Relaxed crystal structures

TlBr2Cl (Pnna), relaxed in r2SCAN+rVV10:
{"group": "Pnna", "cell": {"a": 6.681, "b": 6.234, "c": 11.473}, "sites": [["Tl", "4c", 0.25, 0, 0.0957], ["Br", "8e", 0.0753, 0.2497, 0.9142], ["Cl", "4d", 0.0712, 0.25, 0.25]]}

TlCl3 (C2/m), relaxed in r2SCAN+rVV10:
{"group": "C2/m", "cell": {"a": 6.576, "b": 11.372, "c": 6.297, "beta": 109.95}, "sites": [["Tl", "4g", 0, 0.1664, 0], ["Cl", "4i", 0.2326, 0, 0.2535], ["Cl", "8j", 0.2457, 0.1731, 0.7511]]}

TlCl3 (R-3c), relaxed in r2SCAN+rVV10:
{"group": "R-3c", "cell": {"a": 6.35, "c": 17.657}, "sites": [["Tl", "6b", 0, 0, 0], ["Cl", "18e", 0.3211, 0, 0.25]]}

TlGaCl6 (P-1), relaxed in r2SCAN+rVV10:
{"group": "P-1", "cell": {"a": 6.351, "b": 6.918, "c": 9.452, "alpha": 83.29, "beta": 89.24, "gamma": 91.06}, "sites": [["Tl", "1a", 0, 0, 0], ["Tl", "1e", 0.5, 0.5, 0], ["Ga", "2i", 0.1554, 0.2592, 0.3833], ["Cl", "2i", 0.1623, 0.3324, 0.9036], ["Cl", "2i", 0.659, 0.1671, 0.0871], ["Cl", "2i", 0.1797, 0.0047, 0.2521], ["Cl", "2i", 0.3306, 0.5132, 0.255], ["Cl", "2i", 0.3327, 0.1733, 0.5678], ["Cl", "2i", 0.8357, 0.3359, 0.4075]]}

TlCl3 (Pnnm), relaxed in r2SCAN+rVV10:
{"group": "Pnnm", "cell": {"a": 6.312, "b": 5.955, "c": 11.179}, "sites": [["Tl", "4e", 0, 0, 0.1726], ["Cl", "4g", 0.1651, 0.2371, 0], ["Cl", "8h", 0.1586, 0.2409, 0.341]]}

TlYCl6 (P21/c), relaxed in r2SCAN+rVV10:
{"group": "P2_1/c", "cell": {"a": 9.495, "b": 6.412, "c": 7.012, "beta": 97.26}, "sites": [["Tl", "2a", 0, 0, 0], ["Y", "2b", 0.5, 0, 0], ["Cl", "4e", 0.0887, 0.1644, 0.334], ["Cl", "4e", 0.7522, 0.1749, -0.0036], ["Cl", "4e", 0.4139, 0.3399, 0.1596]]}

TlGaCl6 (P21212), relaxed in r2SCAN+rVV10:
{"group": "P2_12_12", "cell": {"a": 6.169, "b": 5.913, "c": 12.768}, "sites": [["Tl", "2a", 0, 0, 0.0683], ["Ga", "2a", 0, 0, 0.3444], ["Cl", "4c", 0.1636, 0.2326, 0.9167], ["Cl", "4c", 0.1749, 0.2248, 0.2239], ["Cl", "4c", 0.2338, 0.7928, 0.4183]]}

TlAlCl6 (P21212), relaxed in r2SCAN+rVV10:
{"group": "P2_12_12", "cell": {"a": 6.172, "b": 5.908, "c": 12.744}, "sites": [["Tl", "2a", 0, 0, 0.0679], ["Al", "2a", 0, 0, 0.342], ["Cl", "4c", 0.1632, 0.2334, 0.9164], ["Cl", "4c", 0.1725, 0.2233, 0.2252], ["Cl", "4c", 0.2296, 0.7982, 0.4168]]}

Tl2GaCl9 (C2221), relaxed in r2SCAN+rVV10:
{"group": "C222_1", "cell": {"a": 6.406, "b": 36.91, "c": 5.928}, "sites": [["Tl", "4b", 0, 0.048, 0.25], ["Tl", "4b", 0, 0.6026, 0.25], ["Ga", "4b", 0, 0.6971, 0.25], ["Cl", "4a", 0.8113, 0, 0], ["Cl", "8c", 0.8276, 0.0996, 0.001], ["Cl", "8c", 0.6732, 0.0515, 0.499], ["Cl", "8c", 0.6636, 0.1558, 0.4822], ["Cl", "8c", 0.7299, 0.2227, 0.0496]]}

Tl2GaCl9 (C2221), relaxed in r2SCAN:
{"group": "C222_1", "cell": {"a": 6.555, "b": 37.595, "c": 6.179}, "sites": [["Tl", "4b", 0, 0.0472, 0.25], ["Tl", "4b", 0, 0.6006, 0.25], ["Ga", "4b", 0, 0.6947, 0.25], ["Cl", "4a", 0.8234, 0, 0], ["Cl", "8c", 0.8223, 0.0972, 0.0117], ["Cl", "8c", 0.6784, 0.0512, 0.4889], ["Cl", "8c", 0.6526, 0.1535, 0.4752], ["Cl", "8c", 0.7276, 0.2209, 0.0677]]}

Tl2AlCl9 (C2221), relaxed in r2SCAN:
{"group": "C222_1", "cell": {"a": 6.557, "b": 37.456, "c": 6.186}, "sites": [["Tl", "4b", 0, 0.0474, 0.25], ["Tl", "4b", 0, 0.6009, 0.25], ["Al", "4b", 0, 0.6944, 0.25], ["Cl", "4a", 0.8235, 0, 0], ["Cl", "8c", 0.8219, 0.0975, 0.0124], ["Cl", "8c", 0.6788, 0.0514, 0.4891], ["Cl", "8c", 0.6504, 0.1544, 0.4731], ["Cl", "8c", 0.7238, 0.2208, 0.073]]}

Tl3LuAlCl15 (C2221), relaxed in r2SCAN:
{"group": "C222_1", "cell": {"a": 6.637, "b": 60.239, "c": 6.25}, "sites": [["Tl", "4b", 0, 0.0293, 0.25], ["Lu", "4b", 0, 0.5623, 0.25], ["Tl", "4b", 0, 0.6262, 0.25], ["Tl", "4b", 0, 0.1577, 0.25], ["Al", "4b", 0, 0.216, 0.25], ["Cl", "4a", 0.8278, 0, 0], ["Cl", "8c", 0.8213, 0.06, 0.0164], ["Cl", "8c", 0.6772, 0.0321, 0.4841], ["Cl", "8c", 0.642, 0.0939, 0.4879], ["Cl", "8c", 0.1772, 0.128, 0.4881], ["Cl", "8c", 0.678, 0.156, 0.4884], ["Cl", "8c", 0.1471, 0.1911, 0.4711], ["Cl", "8c", 0.2221, 0.2324, 0.0763]]}

Tl3In2AlCl18 (P21212), relaxed in r2SCAN:
{"group": "P2_12_12", "cell": {"a": 6.44, "b": 6.053, "c": 35.691}, "sites": [["In", "2a", 0, 0, 0.0217], ["Tl", "2a", 0, 0, 0.1288], ["In", "2b", 0, 0.5, 0.8151], ["Tl", "2a", 0, 0, 0.7166], ["Tl", "2b", 0, 0.5, 0.342], ["Al", "2b", 0, 0.5, 0.44], ["Cl", "4c", 0.1702, 0.2407, 0.9737], ["Cl", "4c", 0.1566, 0.2311, 0.0738], ["Cl", "4c", 0.6691, 0.2389, 0.1338], ["Cl", "4c", 0.1831, 0.2395, 0.1813], ["Cl", "4c", 0.6766, 0.242, 0.2336], ["Cl", "4c", 0.1762, 0.258, 0.2884], ["Cl", "4c", 0.6763, 0.2565, 0.3373], ["Cl", "4c", 0.1571, 0.2748, 0.3981], ["Cl", "4c", 0.2248, 0.6853, 0.4677]]}

Tl3Lu2AlCl18 (P21212), relaxed in r2SCAN:
{"group": "P2_12_12", "cell": {"a": 6.577, "b": 6.215, "c": 36.119}, "sites": [["Lu", "2a", 0, 0, 0.0229], ["Tl", "2a", 0, 0, 0.1306], ["Tl", "2b", 0, 0.5, 0.8153], ["Tl", "2b", 0, 0.5, 0.7093], ["Lu", "2a", 0, 0, 0.3454], ["Al", "2a", 0, 0, 0.4424], ["Cl", "4c", 0.179, 0.2495, 0.9759], ["Cl", "4c", 0.153, 0.2287, 0.0764], ["Cl", "4c", 0.6767, 0.2396, 0.1342], ["Cl", "4c", 0.1762, 0.2399, 0.181], ["Cl", "4c", 0.6518, 0.2366, 0.2378], ["Cl", "4c", 0.1751, 0.2406, 0.296], ["Cl", "4c", 0.6783, 0.2387, 0.3409], ["Cl", "4c", 0.1425, 0.2233, 0.4004], ["Cl", "4c", 0.2278, 0.8304, 0.4696]]}

Tl3LuInAlCl18 (P21212), relaxed in r2SCAN+rVV10:
{"group": "P2_12_12", "cell": {"a": 6.404, "b": 5.946, "c": 35.113}, "sites": [["Lu", "2a", 0, 0, 0.0244], ["Tl", "2a", 0, 0, 0.1331], ["In", "2b", 0, 0.5, 0.8115], ["Tl", "2a", 0, 0, 0.7122], ["Tl", "2b", 0, 0.5, 0.3455], ["Al", "2b", 0, 0.5, 0.444], ["Cl", "4c", 0.1681, 0.2492, 0.9731], ["Cl", "4c", 0.1586, 0.2438, 0.0784], ["Cl", "4c", 0.6668, 0.2423, 0.1364], ["Cl", "4c", 0.1817, 0.2448, 0.186], ["Cl", "4c", 0.6825, 0.2427, 0.2375], ["Cl", "4c", 0.1731, 0.2527, 0.2916], ["Cl", "4c", 0.6728, 0.2517, 0.3421], ["Cl", "4c", 0.161, 0.2703, 0.4019], ["Cl", "4c", 0.2266, 0.6934, 0.471]]}
